Relaxed structures from a DFT study of gaseous TaF5(thf); name: pentafluoro(tetrahydrofuran)tantalum

They can include metastable forms and fragments. An ion may have rearranged or come apart. Learned potentials proposed many of the starting structures.

The neutral form of TaF5(thf) (4 C, 5 F, 8 H, 1 O and 1 Ta atoms, singlet), relaxed in ωB97X-D3(BJ):
19
pbc="F F F"
Ta 2.357 -0.338 -0.592
F 2.372 -1.238 1.071
F 1.833 0.637 -2.125
F 1.686 -1.921 -1.383
F 2.596 1.309 0.31
F 4.137 -0.605 -1.046
C -1.762 1.025 0.493
C -1.989 -0.489 0.441
C -0.578 -1.041 0.582
O 0.259 -0.033 -0.056
C -0.481 1.197 -0.309
H -2.593 1.604 0.066
H -1.61 1.358 1.533
H -2.653 -0.856 1.237
H -2.42 -0.782 -0.529
H -0.401 -1.993 0.065
H -0.251 -1.126 1.629
H -0.657 1.258 -1.394
H 0.154 2.034 0.007

The cation of TaF5(thf) (4 C, 5 F, 8 H, 1 O and 1 Ta atoms, charge +1, doublet), relaxed in ωB97X-D3(BJ):
19
pbc="F F F"
Ta 0.353 -1.344 -2.949
F -1.358 -1.179 -3.598
F 1.097 -1.482 -4.639
F 0.93 -3.01 -2.433
F 1.388 0.168 -2.608
F -0.326 -1.051 -1.169
C -0.456 0.172 2.306
C 0.871 0.295 1.542
C 0.559 1.367 0.511
O -0.849 1.325 0.287
C -1.482 0.463 1.223
H -0.607 -0.821 2.75
H -0.536 0.923 3.108
H 1.714 0.582 2.184
H 1.125 -0.645 1.029
H 1.032 1.317 -0.487
H 0.714 2.413 0.871
H -1.721 -0.426 0.588
H -2.447 0.932 1.483

The anion of TaF5(thf) (4 C, 5 F, 8 H, 1 O and 1 Ta atoms, charge -1, doublet), relaxed in ωB97X-D3(BJ):
19
pbc="F F F"
Ta -0.06 -1.604 1.549
F -0.915 -1.853 -0.186
F -0.694 -3.244 2.405
F -1.702 -0.582 2.128
F 1.59 -2.491 0.815
F 0.955 -0.86 3.006
C 0.087 0.514 -1.807
C -0.971 1.2 -0.913
C -0.243 1.406 0.413
O 0.662 0.294 0.485
C 1.217 0.134 -0.832
H 0.462 1.185 -2.597
H -0.33 -0.384 -2.281
H -1.343 2.148 -1.332
H -1.822 0.525 -0.748
H -0.891 1.356 1.297
H 0.354 2.338 0.421
H 1.565 -0.903 -0.905
H 2.079 0.821 -0.917

The neutral form of TaF4(thf) (4 C, 4 F, 8 H, 1 O and 1 Ta atoms, doublet), relaxed in ωB97X-D3(BJ):
18
pbc="F F F"
Ta 1.395 0.964 1.996
F 0.285 2.484 1.811
F 2.734 -0.169 1.279
F 0.212 -0.273 2.856
F 2.692 1.967 2.94
C -0.287 -0.59 -1.856
C -1.561 -0.721 -1.017
C -1.028 -0.698 0.408
O 0.166 0.133 0.332
C 0.528 0.406 -1.044
H 0.241 -1.556 -1.913
H -0.471 -0.237 -2.88
H -2.227 0.139 -1.193
H -2.127 -1.64 -1.228
H -0.721 -1.692 0.767
H -1.706 -0.248 1.143
H 0.257 1.451 -1.266
H 1.616 0.279 -1.134

The cation of TaF4(thf) (4 C, 4 F, 8 H, 1 O and 1 Ta atoms, charge +1, singlet), relaxed in ωB97X-D3(BJ):
18
pbc="F F F"
Ta 0.382 1.097 2.242
F 2.146 1.089 1.754
F -0.378 -0.434 2.911
F -0.607 2.472 1.543
F 0.621 1.855 3.891
C 0.258 -0.265 -1.91
C -0.742 -1.276 -1.343
C -0.44 -1.267 0.143
O -0.015 0.141 0.406
C 0.234 0.849 -0.881
H 1.265 -0.703 -1.982
H -0.025 0.107 -2.905
H -1.778 -0.953 -1.528
H -0.618 -2.282 -1.766
H 0.413 -1.905 0.416
H -1.295 -1.471 0.797
H -0.602 1.551 -1.014
H 1.182 1.395 -0.776

The anion of TaF4(thf) (4 C, 4 F, 8 H, 1 O and 1 Ta atoms, charge -1, singlet), relaxed in ωB97X-D3(BJ):
18
pbc="F F F"
Ta 2.815 -0.224 1.461
F 3.644 -0.171 3.184
F 1.96 -0.261 -0.261
F 1.679 1.247 1.949
F 3.922 -1.695 0.942
C -1.278 -0.168 0.501
C -0.974 1.145 -0.257
C -0.869 0.696 -1.723
O -1.601 -0.527 -1.808
C -1.273 -1.228 -0.609
H -0.521 -0.382 1.269
H -2.264 -0.122 0.99
H -1.79 1.873 -0.126
H -0.039 1.604 0.095
H 0.187 0.518 -1.992
H -1.313 1.402 -2.442
H -2.018 -2.027 -0.473
H -0.268 -1.68 -0.702
